Relaxed structures from a DFT study of interstitial H near the interface of Si4O5N2 on Si(001)

They can include metastable forms and reference structures, such as a clean host or a free molecule. Learned potentials proposed many of the starting structures, and made any amorphous part.

A periodic cell (H7N22O54Si154, net moment 1 μB), relaxed in r2SCAN:
237
Lattice="11.5491 0 0 0 11.5491 0 -0.5436 -0.5228 28.8671" pbc="T T T"
O 10.923 7.285 0.157
O 0.413 11.344 0.264
O 3.309 11.321 0.307
O 5.211 6.099 0.525
Si 10.32 11.416 0.494
Si 9.305 3.818 0.566
Si 4.949 11.262 0.63
Si 2.189 3.555 0.659
Si 4.484 7.632 0.685
Si 5.188 3.275 0.824
Si 9.496 7.451 1.031
Si 2.199 7.586 1.02
Si 1.85 11.356 1.105
Si 9.57 1.775 1.806
O 5.506 8.08 1.855
Si 1.775 5.511 2.017
Si 9.565 9.591 1.962
Si 5.491 1.46 2.142
Si 5.521 5.199 2.081
Si 1.837 1.826 2.227
Si 9.398 5.499 2.218
Si 5.541 9.686 2.309
Si 1.819 9.441 2.386
Si 7.595 1.722 3.253
Si 11.357 1.855 3.408
Si 7.43 5.609 3.437
Si 11.403 5.561 3.442
Si 7.631 9.649 3.389
Si 3.651 5.584 3.473
Si 11.341 9.46 3.526
Si 3.696 1.732 3.626
Si 3.691 9.584 3.749
Si 7.499 3.64 4.744
Si 7.509 7.618 4.722
Si 7.589 -0.064 4.817
Si 11.357 7.502 4.825
Si 11.367 11.453 4.794
Si 3.711 3.701 4.896
Si 11.382 3.698 4.862
Si 3.705 7.526 4.875
Si 3.644 -0.086 5.061
Si 9.479 -0.107 6.199
Si 1.755 3.696 6.23
Si 5.645 3.684 6.218
Si 9.421 3.7 6.169
Si 1.741 7.537 6.192
Si 9.414 7.533 6.154
Si 5.645 7.559 6.191
Si 5.663 11.43 6.223
Si 1.671 -0.11 6.263
Si 9.426 5.627 7.547
Si 1.716 9.477 7.54
Si 9.446 9.482 7.516
Si 1.733 1.793 7.61
Si 5.627 1.774 7.592
Si 9.458 1.794 7.574
Si 1.747 5.632 7.58
Si 5.646 5.63 7.556
Si 5.62 9.487 7.554
Si 3.684 1.757 8.924
Si 7.537 1.765 8.944
Si 3.698 5.639 8.923
Si 11.359 5.633 8.931
Si 3.653 9.497 8.879
Si 7.54 9.493 8.915
Si 11.361 9.488 8.908
Si 11.37 1.786 8.958
Si 7.535 5.634 8.95
Si -0.171 -0.155 10.314
Si 3.661 -0.164 10.289
Si 7.523 -0.155 10.323
Si -0.169 3.699 10.301
Si 3.687 3.681 10.266
Si 7.522 3.686 10.279
Si -0.172 7.59 10.277
Si 3.661 7.598 10.265
Si 7.533 7.585 10.284
Si 9.438 3.648 11.62
Si 1.774 3.66 11.642
Si 5.599 3.689 11.633
Si 9.464 7.611 11.631
Si 5.586 7.662 11.614
Si 1.764 -0.167 11.69
Si 5.566 -0.156 11.666
Si 9.457 -0.148 11.683
Si 1.748 7.563 11.659
Si 9.481 5.618 12.845
Si 5.538 5.698 12.854
Si 5.562 1.762 13.02
Si 1.756 5.59 12.966
Si 1.748 1.757 13.065
Si 9.442 1.764 13.059
Si 1.803 9.466 13.081
Si 5.616 9.527 13.114
Si 9.448 9.499 13.076
Si 7.517 5.776 14.05
Si -0.214 5.441 14.254
Si 3.694 5.676 14.315
Si -0.185 1.711 14.446
Si 7.479 1.728 14.386
Si 3.675 1.815 14.444
Si -0.153 9.423 14.401
Si 3.712 9.462 14.531
Si 7.556 9.627 14.519
Si 7.325 3.86 15.294
Si -0.128 7.367 15.531
Si 7.525 7.551 15.597
Si -0.188 -0.236 15.814
Si 3.736 -0.099 15.823
Si -0.265 3.615 15.84
Si 3.611 3.81 15.754
Si 3.73 7.478 15.879
Si 7.619 -0.014 16.061
Si 9.065 3.858 16.753
Si 5.621 4.447 16.809
Si 9.483 7.086 16.776
Si 1.68 6.88 16.93
Si 1.745 0.176 17.028
Si 5.774 6.798 16.951
H 1.726 1.674 17.055
Si 1.7 4.375 17.068
Si 5.58 -0.044 17.317
N 9.28 5.43 17.416
Si 9.677 -0.041 17.479
O 8.305 2.763 17.796
O 1.361 7.841 18.237
O 5.363 10.11 18.225
N 5.651 1.34 18.444
O 6.038 3.953 18.359
N 9.767 7.633 18.422
O 10.239 1.114 18.541
O 6.27 6.976 18.516
O 9.466 10.237 18.474
Si 6.9 2.6 18.616
O 1.979 3.714 18.559
Si 9.695 6.005 18.947
Si 1.84 -0.056 19.361
Si 9.38 8.935 19.426
O 11.124 5.435 19.463
N 3.555 -0.107 19.629
O 3.408 8.663 19.574
Si 4.422 9.935 19.56
Si 1.799 8.371 19.69
Si 4.537 1.316 19.8
Si 7.129 7.057 19.887
Si 10.864 1.32 20.04
N 1.042 1.485 19.96
Si 1.919 3.036 20.033
N 7.794 8.658 20.024
O 7.399 2.316 20.124
N 8.477 5.918 20.128
N 1.178 9.988 20.058
N 3.48 2.522 20.581
O 1.347 7.098 20.688
O 7.553 -0.31 20.823
Si 0.44 5.696 20.815
O 10.361 9.024 20.773
O 5.402 9.697 20.826
O 10.602 -0.003 20.926
O 10.14 2.501 20.895
H 6.145 6.829 20.947
O 1.321 4.291 20.983
Si 7.007 9.737 21.075
Si 7.041 1.179 21.245
Si -0.109 10.191 21.181
N 5.362 1.151 21.359
Si 9.007 5.634 21.727
N 10.741 5.859 22.029
H 2.887 0.524 22.1
Si 3.871 1.609 22.078
O 8.618 4.149 22.239
Si 9.248 2.664 22.262
O 7.993 1.645 22.468
O 8.098 6.674 22.581
O 7.303 9.258 22.613
O 0.537 10.358 22.674
Si 7.224 7.804 23.317
O 5.638 7.401 23.382
O 10.178 2.44 23.558
O 3.941 2.045 23.655
H 1.274 4.752 23.716
Si 10.957 6.159 23.71
O 10.787 7.745 24.056
Si 1.008 10.88 24.158
H 7.072 4.398 24.349
N 0.86 5.465 24.303
O 3.221 8.068 24.344
O 2.518 -0.084 24.376
O 9.657 5.532 24.479
O 0.057 0.545 24.628
Si 4.705 7.509 24.696
Si 3.581 1.028 24.913
Si 10.49 1.662 24.933
N 7.827 7.744 24.927
N 0.874 9.473 25.124
N 7.121 4.952 25.195
Si 8.395 6.095 25.318
Si 10.899 8.749 25.33
O 4.919 0.263 25.417
O 4.619 6.034 25.42
O 9.784 9.91 25.422
Si 2.187 8.491 25.546
O 9.21 0.92 25.598
N 5.368 8.621 25.825
O 11.014 2.778 25.967
Si 1.342 5.54 25.958
Si 7.05 8.829 26.033
N 7.275 10.543 26.025
O 3.033 1.933 26.143
Si 5.738 5.112 26.166
O 1.809 7.066 26.227
Si 8.904 11.014 26.239
O 2.478 4.462 26.377
Si 5.934 -0.09 26.649
O 10.868 7.9 26.704
O 2.947 9.377 26.654
N 5.093 3.661 26.803
Si 3.389 3.275 27.011
N -0.002 5.246 27.001
N 8.856 6.153 26.952
Si 4.442 9.116 27.171
O 6.504 1.287 27.289
Si -0.397 3.602 27.341
Si 10.458 6.501 27.422
O 6.28 5.939 27.534
O 7.404 8.352 27.555
O 9.228 10.998 27.829
Si 6.08 2.722 27.934
N 5.098 10.54 27.88
Si 7.651 6.795 27.982
O 0.73 2.831 28.191
O 4.363 7.887 28.217
O 9.874 3.576 28.293
O 7.422 3.438 28.484
H 1.213 7.33 28.509
N 3.19 3.017 28.73
H 5.392 5.617 28.653

A periodic cell (H7N22O54Si154, charge -1), relaxed in r2SCAN:
237
Lattice="11.5491 0 0 0 11.5491 0 -0.5436 -0.5228 28.8671" pbc="T T T"
O 10.926 7.284 0.159
O 0.391 11.361 0.311
O 3.28 11.368 0.367
Si 9.477 3.828 0.514
Si 10.3 11.446 0.545
O 5.055 6.014 0.569
Si 4.516 7.538 0.655
Si 4.927 11.273 0.653
Si 5.159 3.242 0.786
Si 9.488 7.444 1.019
Si 0.809 3.658 1.118
Si 2.219 7.598 1.059
Si 1.818 11.401 1.166
Si 9.586 1.832 1.831
O 5.516 8.063 1.834
Si 5.375 5.204 2.006
Si 9.548 9.581 1.983
Si 5.472 1.468 2.157
Si 9.404 5.487 2.202
Si 1.679 5.593 2.17
Si 1.731 1.859 2.32
Si 5.51 9.653 2.29
Si 1.79 9.455 2.409
Si 7.577 1.701 3.261
Si 7.358 5.579 3.343
Si 7.594 9.636 3.397
Si 11.285 1.796 3.521
Si 3.607 5.58 3.525
Si 11.32 5.641 3.549
Si 3.657 1.755 3.623
Si 11.312 9.466 3.562
Si 3.669 9.575 3.756
Si 7.471 3.648 4.713
Si 7.465 7.576 4.685
Si 7.545 -0.078 4.828
Si 3.67 3.702 4.929
Si 11.334 3.709 4.888
Si 3.67 7.524 4.896
Si 11.291 7.547 4.913
Si 11.297 11.42 4.879
Si 3.609 -0.077 5.049
Si 1.713 3.69 6.249
Si 5.626 3.677 6.21
Si 9.37 3.704 6.178
Si 1.71 7.55 6.221
Si 5.619 7.559 6.19
Si 9.333 7.553 6.184
Si 5.622 11.425 6.229
Si 9.407 11.421 6.248
Si 1.647 11.433 6.279
Si 1.7 1.788 7.625
Si 5.604 1.772 7.593
Si 9.413 1.797 7.588
Si 1.719 5.632 7.593
Si 5.624 5.627 7.555
Si 9.381 5.631 7.558
Si 1.693 9.483 7.567
Si 5.591 9.483 7.563
Si 9.378 9.477 7.567
Si 3.66 1.758 8.926
Si 3.677 5.634 8.923
Si 11.325 5.636 8.933
Si 3.631 9.495 8.892
Si 11.326 9.489 8.916
Si 7.502 1.765 8.96
Si 11.335 1.782 8.964
Si 7.5 5.634 8.964
Si 7.486 9.498 8.953
Si 3.644 -0.162 10.292
Si 11.351 -0.157 10.32
Si 7.492 -0.148 10.344
Si 3.667 3.68 10.267
Si 7.495 3.687 10.288
Si 11.351 3.7 10.299
Si 3.642 7.595 10.266
Si 7.499 7.582 10.301
Si 11.354 7.59 10.281
Si 1.752 3.662 11.637
Si 5.576 3.69 11.641
Si 9.416 3.65 11.621
Si 9.442 7.611 11.634
Si 5.558 7.66 11.628
Si 1.746 -0.167 11.69
Si 5.54 -0.152 11.682
Si 9.435 -0.149 11.691
Si 1.728 7.561 11.66
Si 9.463 5.619 12.845
Si 5.519 5.697 12.86
Si 5.547 1.766 13.029
Si 1.743 5.589 12.966
Si 1.733 1.76 13.06
Si 9.428 1.768 13.058
Si 1.788 9.465 13.082
Si 5.599 9.526 13.121
Si 9.434 9.498 13.078
Si 7.501 5.783 14.046
Si -0.227 5.443 14.245
Si 3.68 5.673 14.318
Si -0.197 1.714 14.438
Si 7.47 1.731 14.385
Si 3.66 1.817 14.442
Si -0.167 9.425 14.402
Si 3.697 9.459 14.531
Si 7.546 9.624 14.518
Si 7.322 3.866 15.286
Si -0.134 7.367 15.525
Si 7.521 7.552 15.601
Si -0.194 -0.229 15.81
Si 3.728 -0.101 15.813
Si -0.268 3.618 15.827
Si 3.606 3.808 15.755
Si 3.728 7.475 15.878
Si 7.626 -0.015 16.051
Si 9.07 3.864 16.737
Si 5.62 4.448 16.803
Si 9.483 7.081 16.777
Si 1.678 6.878 16.919
Si 1.741 0.185 17.016
H 1.725 1.683 17.03
Si 5.774 6.8 16.959
Si 1.694 4.375 17.058
Si 5.587 -0.048 17.288
N 9.286 5.426 17.418
Si 9.68 -0.036 17.486
O 8.315 2.751 17.758
O 1.369 7.841 18.222
O 5.379 10.106 18.197
O 6.055 3.954 18.348
N 5.661 1.347 18.392
N 9.778 7.629 18.414
O 1.966 3.714 18.545
O 6.28 6.967 18.519
O 9.476 10.229 18.46
O 10.239 1.11 18.555
Si 6.915 2.595 18.586
Si 9.704 6.003 18.952
Si 1.848 -0.054 19.344
Si 9.39 8.93 19.418
O 11.137 5.439 19.463
O 3.427 8.662 19.548
Si 4.439 9.937 19.536
N 3.567 -0.107 19.582
Si 4.551 1.318 19.748
Si 1.817 8.37 19.674
Si 7.141 7.055 19.895
N 1.052 1.484 19.951
Si 1.928 3.037 20.021
N 7.803 8.659 20.01
N 1.193 9.986 20.025
Si 10.876 1.315 20.055
O 7.429 2.31 20.083
N 8.492 5.923 20.133
N 3.5 2.523 20.532
O 1.371 7.099 20.67
O 7.584 -0.305 20.788
Si 0.453 5.702 20.82
O 10.382 9.014 20.752
O 5.421 9.71 20.8
O 10.628 -0.016 20.932
O 10.158 2.494 20.914
H 6.149 6.831 20.947
O 1.335 4.293 20.971
Si 7.027 9.747 21.062
Si 7.067 1.181 21.21
Si -0.082 10.173 21.168
N 5.386 1.142 21.287
Si 9.025 5.661 21.746
H 2.907 0.524 22.038
Si 3.905 1.595 22.023
N 10.763 5.888 22.033
O 8.635 4.167 22.228
Si 9.258 2.68 22.279
O 7.997 1.658 22.444
O 8.11 6.72 22.56
O 7.332 9.293 22.597
O 0.599 10.3 22.638
Si 7.247 7.846 23.331
O 5.658 7.466 23.379
O 4.036 2.01 23.581
O 10.167 2.47 23.584
H 1.275 4.762 23.727
Si 10.983 6.196 23.725
O 10.807 7.78 24.077
Si 1.057 10.863 24.117
O 2.57 -0.098 24.303
H 7.114 4.402 24.349
N 0.896 5.509 24.295
O 3.252 8.115 24.35
O 0.083 0.533 24.499
O 9.665 5.566 24.453
Si 4.733 7.542 24.709
Si 3.621 1.027 24.853
Si 10.578 1.668 24.927
N 7.857 7.795 24.926
N 0.904 9.497 25.126
N 7.135 5.005 25.159
Si 8.408 6.128 25.321
O 4.631 6.054 25.381
Si 10.926 8.782 25.36
O 4.932 0.294 25.452
O 9.813 9.945 25.466
Si 2.221 8.519 25.56
O 9.317 0.956 25.657
N 5.398 8.651 25.844
O 2.997 2.019 25.947
O -0.28 2.745 25.904
Si 1.383 5.566 25.962
N 7.297 10.6 26.044
Si 7.081 8.874 26.053
Si 5.768 5.17 26.175
O 1.842 7.094 26.232
Si 8.932 11.055 26.282
O 2.516 4.492 26.378
Si 5.951 -0.041 26.696
O 10.917 7.936 26.73
O 2.976 9.418 26.658
N 5.16 3.685 26.77
Si 3.469 3.271 26.902
N 8.887 6.206 26.94
N 0.004 5.269 26.956
Si 4.464 9.127 27.197
O 6.522 1.332 27.335
Si -0.371 3.612 27.269
O 6.312 6.063 27.43
Si 10.48 6.525 27.42
O 7.47 8.413 27.567
O 9.731 3.474 27.939
N 5.102 10.565 27.91
O 9.219 11.03 27.876
Si 6.135 2.798 27.984
Si 7.646 6.823 27.962
O 4.34 7.9 28.227
O 0.659 2.982 28.348
N 3.308 2.727 28.513
O 7.449 3.488 28.601
H 1.167 7.316 28.566
H 2.404 2.344 28.737

A periodic cell (H7N22O54Si154, charge +1), relaxed in HSE06:
237
Lattice="11.5491 0 0 0 11.5491 0 -0.5436 -0.5228 28.8671" pbc="T T T"
O 11.155 7.357 0.228
O 3.289 11.265 0.35
O 0.379 11.372 0.271
Si 10.294 11.455 0.506
Si 2.186 3.508 0.629
Si 9.331 3.839 0.576
O 5.096 6.018 0.614
Si 4.793 7.582 0.646
Si 4.936 11.249 0.624
Si 5.184 3.276 0.834
Si 1.319 7.494 0.93
Si 9.536 7.493 1.074
Si 1.815 11.325 1.106
H 3.499 7.782 1.344
O 5.976 8.156 1.581
Si 9.57 1.8 1.838
Si 1.705 5.447 2.028
Si 9.563 9.632 2.003
Si 5.47 1.45 2.133
Si 5.434 5.218 2.055
Si 1.834 1.794 2.229
Si 9.384 5.514 2.233
Si 5.613 9.65 2.236
Si 1.67 9.376 2.331
Si 7.573 1.72 3.262
Si 11.356 1.849 3.429
Si 7.372 5.619 3.408
Si 7.624 9.665 3.439
Si 11.367 5.513 3.491
Si 3.594 5.553 3.486
Si 3.685 1.683 3.627
Si 3.663 9.425 3.589
Si 11.294 9.486 3.596
Si 7.482 3.651 4.726
Si 7.486 7.606 4.719
Si 11.347 -0.08 4.835
Si 7.582 -0.048 4.842
Si 11.33 7.487 4.835
Si 3.662 3.661 4.894
Si 11.352 3.664 4.907
Si 3.663 7.475 4.872
Si 3.623 11.332 4.95
Si 9.461 -0.1 6.229
Si 5.615 3.667 6.193
Si 9.38 3.681 6.184
Si 1.712 7.516 6.199
Si 5.615 7.541 6.178
Si 9.386 7.518 6.159
Si 1.689 11.399 6.237
Si 5.619 11.389 6.184
Si 1.736 3.661 6.25
Si 5.627 5.611 7.545
Si 1.697 9.457 7.541
Si 5.599 9.467 7.546
Si 9.429 9.47 7.522
Si 1.73 1.747 7.604
Si 5.591 1.744 7.557
Si 9.43 1.788 7.601
Si 1.732 5.609 7.586
Si 9.401 5.613 7.554
Si 3.673 1.741 8.922
Si 7.495 1.74 8.935
Si 3.686 5.622 8.919
Si 7.51 5.616 8.949
Si 11.341 5.616 8.931
Si 3.638 9.483 8.872
Si 7.518 9.476 8.91
Si 11.346 9.473 8.908
Si 11.364 1.761 8.954
Si -0.184 -0.173 10.315
Si 3.652 -0.179 10.285
Si 7.504 -0.173 10.319
Si -0.177 3.678 10.292
Si 3.676 3.666 10.26
Si 7.498 3.665 10.269
Si -0.183 7.574 10.273
Si 3.651 7.586 10.255
Si 7.516 7.57 10.279
Si 9.424 3.628 11.603
Si 1.765 3.65 11.637
Si 5.586 3.675 11.631
Si 9.451 7.597 11.624
Si 5.572 7.653 11.61
Si 1.756 -0.179 11.688
Si 5.553 -0.172 11.667
Si 9.442 -0.164 11.677
Si 1.739 7.551 11.654
Si 9.473 5.601 12.83
Si 5.528 5.686 12.843
Si 5.556 1.75 13.017
Si 9.434 1.752 13.05
Si 1.751 5.581 12.961
Si 1.742 1.748 13.059
Si 1.798 9.453 13.079
Si 5.608 9.512 13.114
Si 9.438 9.485 13.07
Si 7.508 5.768 14.03
Si -0.221 5.434 14.242
Si 3.691 5.665 14.306
Si -0.191 1.706 14.435
Si 7.474 1.719 14.379
Si 3.669 1.804 14.437
Si -0.16 9.412 14.393
Si 3.706 9.448 14.528
Si 7.549 9.616 14.515
Si 7.327 3.857 15.28
Si -0.13 7.357 15.526
Si 7.526 7.534 15.582
Si 3.61 3.802 15.742
Si -0.188 -0.241 15.8
Si 3.731 -0.109 15.815
Si -0.269 3.613 15.826
Si 3.737 7.46 15.869
Si 7.615 -0.019 16.052
Si 9.065 3.86 16.745
Si 5.622 4.439 16.794
Si 9.48 7.072 16.773
Si 1.688 6.871 16.919
Si 1.743 0.186 17.014
H 1.723 1.686 17.002
Si 5.785 6.789 16.953
Si 1.7 4.369 17.053
Si 5.573 -0.046 17.314
N 9.29 5.423 17.423
Si 9.677 -0.043 17.467
O 8.296 2.75 17.759
O 1.392 7.828 18.228
O 5.361 10.115 18.221
O 6.039 3.94 18.336
N 5.645 1.342 18.422
N 9.753 7.636 18.409
O 10.246 1.114 18.516
O 1.971 3.716 18.542
O 6.294 6.97 18.509
O 9.459 10.235 18.451
Si 6.9 2.589 18.594
Si 9.697 6.014 18.953
Si 1.848 -0.047 19.35
Si 9.38 8.942 19.417
O 11.126 5.459 19.475
N 3.56 -0.099 19.616
O 3.42 8.672 19.574
Si 4.429 9.945 19.563
Si 1.815 8.374 19.682
Si 4.539 1.324 19.784
N 1.047 1.492 19.938
Si 7.142 7.067 19.889
Si 10.871 1.323 20.016
Si 1.923 3.044 20.019
N 7.8 8.668 20.028
N 1.191 9.993 20.04
O 7.413 2.298 20.092
N 8.491 5.937 20.141
N 3.483 2.53 20.561
O 1.361 7.11 20.682
O 10.377 9.034 20.748
Si 0.455 5.711 20.818
O 5.411 9.707 20.826
O 7.557 -0.311 20.85
O 10.608 -0.004 20.888
O 10.148 2.493 20.884
H 6.154 6.839 20.949
O 1.33 4.303 20.966
Si 7.012 9.736 21.09
Si 7.046 1.185 21.231
Si -0.097 10.203 21.159
N 5.367 1.17 21.332
Si 9.032 5.65 21.736
N 10.765 5.881 22.045
H 2.901 0.541 22.089
Si 3.884 1.626 22.061
Si 9.258 2.668 22.248
O 8.657 4.16 22.231
O 7.988 1.671 22.45
O 8.134 6.681 22.605
O 7.311 9.248 22.624
O 0.54 10.405 22.653
Si 7.252 7.801 23.342
O 5.676 7.384 23.405
O 10.177 2.427 23.548
O 3.976 2.057 23.635
H 1.312 4.774 23.704
Si 10.977 6.162 23.729
O 10.8 7.736 24.12
Si 1.016 10.918 24.137
N 0.885 5.462 24.308
O 3.268 8.053 24.336
O 2.514 -0.028 24.356
H 7.147 4.356 24.472
O 9.687 5.533 24.512
O 0.056 0.559 24.648
Si 4.746 7.494 24.718
Si 3.602 1.057 24.898
Si 10.481 1.671 24.932
N 7.854 7.75 24.959
N 0.9 9.492 25.08
N 7.179 4.961 25.28
O 4.914 0.26 25.419
Si 8.437 6.111 25.359
Si 10.935 8.78 25.352
O 4.672 6.039 25.461
Si 2.217 8.511 25.502
O 9.803 9.916 25.484
O 9.209 0.924 25.603
N 5.396 8.618 25.846
Si 1.401 5.557 25.944
O 10.961 2.808 25.97
N 7.274 10.557 26.038
O 3.085 1.979 26.125
Si 7.071 8.841 26.062
O 1.827 7.094 26.202
Si 5.8 5.169 26.262
Si 8.899 11.03 26.257
O 2.524 4.489 26.39
O 2.963 9.43 26.587
Si 5.92 -0.088 26.655
O 10.96 7.966 26.761
N 5.136 3.7 26.85
Si 3.438 3.304 27.017
N 0.059 5.261 27.009
N 8.959 6.216 26.998
Si 4.426 9.114 27.153
O 6.46 1.285 27.321
Si -0.386 3.618 27.337
Si 10.56 6.541 27.394
O 6.383 6.048 27.532
O 7.483 8.41 27.586
O 9.193 -0.505 27.856
N 5.086 10.524 27.886
Si 6.093 2.74 27.958
Si 7.72 6.849 27.992
O 4.199 7.862 28.149
O 0.727 2.805 28.165
O 9.931 3.662 28.355
O 7.468 3.398 28.489
H 1.43 7.159 28.493
N 3.19 2.987 28.728

A periodic cell (H7N22O54Si154, charge +1), relaxed in HSE06:
237
Lattice="11.5491 0 0 0 11.5491 0 -0.5436 -0.5228 28.8671" pbc="T T T"
H 3.993 4.805 0.028
O 10.931 7.263 0.147
O 3.302 11.324 0.328
O 0.394 11.359 0.314
Si 10.3 11.412 0.515
Si 9.32 3.816 0.564
O 5.063 6.018 0.626
Si 4.941 11.223 0.623
Si 2.134 3.612 0.716
Si 4.541 7.564 0.677
Si 5.287 3.278 0.884
Si 9.492 7.441 0.988
Si 2.245 7.618 1.034
Si 1.844 11.354 1.12
Si 9.563 1.78 1.824
O 5.553 8.052 1.85
Si 9.564 9.569 1.963
Si 5.482 5.264 2.09
Si 1.774 5.567 2.072
Si 5.468 1.421 2.154
Si 1.851 1.827 2.24
Si 9.385 5.509 2.211
Si 5.538 9.646 2.302
Si 1.81 9.445 2.405
Si 7.585 1.722 3.269
Si 11.354 1.869 3.418
Si 7.419 5.612 3.433
Si 7.627 9.647 3.39
Si 3.643 5.554 3.539
Si 11.38 5.564 3.457
Si 11.33 9.461 3.532
Si 3.693 1.73 3.656
Si 3.691 9.563 3.749
Si 7.492 3.648 4.742
Si 7.502 7.617 4.718
Si 7.58 -0.07 4.82
Si 11.35 7.507 4.83
Si 11.364 11.456 4.79
Si 3.695 3.684 4.945
Si 11.377 3.702 4.875
Si 3.697 7.516 4.893
Si 3.641 11.443 5.064
Si 9.475 -0.098 6.196
Si 5.647 3.675 6.231
Si 9.409 3.701 6.172
Si 1.731 7.532 6.2
Si 9.405 7.537 6.153
Si 5.643 7.556 6.195
Si 5.66 11.427 6.228
Si 1.664 -0.113 6.262
Si 1.739 3.683 6.256
Si 9.416 5.631 7.55
Si 1.707 9.476 7.542
Si 9.442 9.487 7.516
Si 1.721 1.778 7.624
Si 5.627 1.766 7.602
Si 9.45 1.795 7.579
Si 1.742 5.63 7.591
Si 5.649 5.63 7.564
Si 5.617 9.484 7.559
Si 3.679 1.754 8.926
Si 3.697 5.636 8.924
Si 11.35 5.634 8.934
Si 3.647 9.499 8.875
Si 7.538 9.495 8.915
Si 11.355 9.49 8.909
Si 7.535 1.761 8.952
Si 11.361 1.781 8.965
Si 7.533 5.633 8.958
Si -0.177 -0.159 10.317
Si 3.658 -0.166 10.288
Si 7.523 -0.157 10.327
Si -0.176 3.698 10.299
Si 3.684 3.679 10.263
Si 7.521 3.684 10.28
Si -0.177 7.592 10.276
Si 3.659 7.601 10.258
Si 7.532 7.588 10.285
Si 9.436 3.647 11.62
Si 1.771 3.662 11.636
Si 5.597 3.686 11.63
Si 9.461 7.613 11.633
Si 5.582 7.667 11.611
Si 1.762 -0.167 11.69
Si 5.563 -0.158 11.665
Si 9.455 -0.151 11.687
Si 1.745 7.565 11.656
Si 9.481 5.618 12.84
Si 5.535 5.698 12.841
Si 5.562 1.762 13.016
Si 1.754 5.592 12.96
Si 1.746 1.761 13.059
Si 9.442 1.765 13.058
Si 1.802 9.467 13.082
Si 5.614 9.527 13.113
Si 9.446 9.5 13.08
Si 7.513 5.778 14.033
Si -0.214 5.442 14.247
Si 3.695 5.675 14.301
Si -0.184 1.716 14.44
Si 7.478 1.727 14.38
Si 3.673 1.816 14.435
Si -0.153 9.425 14.401
Si 3.711 9.462 14.527
Si 7.552 9.632 14.517
Si 7.326 3.863 15.278
Si -0.126 7.366 15.526
Si 7.525 7.547 15.578
Si 3.61 3.813 15.739
Si -0.186 -0.228 15.807
Si 3.733 -0.095 15.815
Si -0.267 3.621 15.832
Si 3.737 7.47 15.862
Si 7.614 -0.006 16.06
Si 9.06 3.861 16.745
Si 5.621 4.448 16.79
Si 9.479 7.08 16.763
Si 5.781 6.798 16.94
Si 1.69 6.876 16.916
Si 1.746 0.196 17.018
H 1.727 1.695 17.011
Si 1.703 4.373 17.058
Si 5.569 -0.03 17.32
N 9.282 5.43 17.406
Si 9.676 -0.033 17.473
O 8.29 2.761 17.771
O 1.391 7.838 18.219
O 5.351 10.126 18.216
O 6.031 3.952 18.335
N 5.639 1.351 18.439
N 9.752 7.638 18.4
O 9.464 10.236 18.447
O 10.236 1.114 18.537
O 1.982 3.714 18.545
O 6.282 6.983 18.497
Si 6.892 2.603 18.604
Si 9.689 6.015 18.938
Si 1.842 -0.044 19.353
Si 9.379 8.942 19.408
O 11.12 5.454 19.45
N 3.554 -0.094 19.625
O 3.416 8.676 19.572
Si 4.422 9.951 19.559
Si 1.812 8.377 19.675
Si 4.533 1.329 19.802
N 1.042 1.493 19.944
Si 7.133 7.074 19.874
Si 10.867 1.318 20.035
Si 1.915 3.046 20.024
N 7.795 8.675 20.013
N 1.187 9.993 20.036
O 7.394 2.32 20.108
N 8.476 5.934 20.118
N 3.472 2.53 20.583
O 1.352 7.109 20.668
O 10.373 9.028 20.74
O 7.548 -0.296 20.831
Si 0.44 5.713 20.797
O 5.408 9.715 20.818
O 10.617 -0.009 20.913
O 10.146 2.485 20.907
H 6.141 6.848 20.929
O 1.316 4.307 20.961
Si 7.01 9.748 21.071
Si 7.037 1.194 21.238
Si -0.098 10.187 21.162
N 5.358 1.174 21.355
Si 9.01 5.647 21.715
N 10.742 5.887 22.011
H 2.891 0.528 22.104
Si 3.868 1.619 22.079
O 8.64 4.159 22.22
Si 9.249 2.669 22.265
O 7.982 1.668 22.46
O 8.094 6.679 22.567
O 7.309 9.261 22.603
O 0.547 10.347 22.657
Si 7.226 7.81 23.308
O 5.64 7.42 23.369
O 10.157 2.439 23.577
O 3.936 2.037 23.669
H 1.312 4.826 23.664
Si 10.949 6.179 23.691
O 10.778 7.758 24.058
Si 1 10.868 24.143
H 7.073 4.401 24.319
N 0.849 5.477 24.281
O 3.231 8.075 24.342
O 2.502 -0.076 24.379
O 9.659 5.541 24.456
O 0.041 0.526 24.606
Si 4.714 7.509 24.686
Si 3.588 1.003 24.909
Si 10.485 1.645 24.935
N 7.828 7.744 24.917
N 0.882 9.466 25.119
N 7.128 4.95 25.165
Si 8.396 6.093 25.302
Si 10.907 8.743 25.341
O 4.913 0.23 25.414
O 4.622 6.027 25.383
Si 2.197 8.485 25.541
O 9.791 9.896 25.473
O 9.214 0.906 25.616
N 5.378 8.611 25.828
Si 1.336 5.547 25.924
O 11.031 2.735 25.99
Si 7.061 8.822 26.034
N 7.275 10.542 26.039
O 3.077 1.9 26.186
Si 5.766 5.16 26.162
O 1.826 7.054 26.219
O 2.483 4.454 26.311
Si 8.903 11.007 26.262
Si 5.924 -0.109 26.651
O 10.907 7.88 26.703
O 2.956 9.355 26.66
N 5.114 3.683 26.788
Si 3.433 3.303 26.901
N 8.88 6.147 26.931
N 0.018 5.227 26.991
Si 4.45 9.084 27.174
O 6.448 1.284 27.296
Si -0.372 3.587 27.339
O 6.311 6.004 27.446
Si 10.47 6.487 27.41
O 7.453 8.365 27.548
Si 6.096 2.744 27.912
Si 7.648 6.788 27.941
N 5.092 10.521 27.886
O 9.215 11.014 27.857
O 0.783 2.839 28.197
O 4.37 7.879 28.234
O 9.936 3.553 28.341
O 7.461 3.405 28.456
H 1.202 7.307 28.535
N 3.22 3.272 28.752
